Relaxed point defects in GaSi3C3N (Pm)

Each is one defect in a periodic cell, named by the atoms that it adds and removes. Nearby atoms may have rearranged, and its site needn't be the most stable one. Unless it was free, the lattice is the bulk crystal's, which may come from another functional.

One interstitial Se atom (C24Ga8N8SeSi24), relaxed in r2SCAN with the lattice free:
65
Lattice="-5.1139 -6.1911 -5.3964 -5.1341 -6.2459 5.4339 -5.1878 6.2353 5.3705" pbc="T T T"
Ga -5.106 -6.175 -5.364
Si -5.186 -4.623 -2.689
C -5.743 -6.208 -1.886
Si -7.633 -6.182 -1.819
Si -7.731 -3.089 -1.767
C -5.845 -3.13 -1.778
Si -7.7 -9.307 -1.725
Si -2.581 -3.108 -1.741
C -7.795 -6.17 0.027
Ga -5.125 -6.21 0.041
Ga -5.133 -3.083 0.044
Ga -10.268 -3.011 0.02
C -8.253 0.017 0.044
Ga -5.146 0.023 -0.013
C -3.121 0.012 0.046
C -8.166 -9.363 0.09
Ga -10.243 -9.299 0.067
C -8.242 -3.105 0.06
C -3.139 -3.075 0.075
Se -9.531 -6.762 0.499
Si -7.702 -1.542 0.938
Si -7.52 -7.843 1.024
Si -7.589 -4.612 0.987
N -11.045 -1.484 1.021
N -5.877 -1.543 1.042
Si -2.573 -1.529 0.964
N -10.999 -10.915 1.083
N -5.775 -4.63 1.12
N -11.196 -4.39 1.115
N -11.231 -8.131 1.298
Si -5.216 1.605 2.623
Si -10.347 -4.663 2.697
C -8.399 -4.676 2.715
Si -10.362 -1.55 2.682
C -8.459 -1.588 2.683
Si -5.214 -1.529 2.734
C -8.47 1.617 2.67
C -3.282 1.557 2.707
Si -10.349 -7.83 2.782
C -8.347 -7.83 2.802
Si -5.192 -4.653 2.809
C -3.273 -1.544 2.753
C -6.025 0.077 3.246
Si -7.891 0.014 3.44
C -10.99 -6.218 3.535
C -11.003 -3.084 3.52
C -5.87 3.116 3.531
Si -12.883 -6.213 3.65
C -5.843 -6.223 3.586
Si -7.755 -3.114 3.635
C -5.857 -3.078 3.577
Si -7.737 -6.244 3.656
Ga -6.142 0.478 5.113
Ga -10.277 -3.118 5.369
C -8.295 -3.147 5.437
C -8.189 0.016 5.449
Si -12.836 -4.664 6.347
Si -7.701 -4.679 6.366
N -11.007 -4.628 6.397
Si -7.776 -1.653 6.428
N -10.91 -1.578 6.483
Si -7.87 1.686 6.451
Si -10.344 -1.552 8.181
C -8.466 -1.573 8.191
C -8.484 1.559 8.193
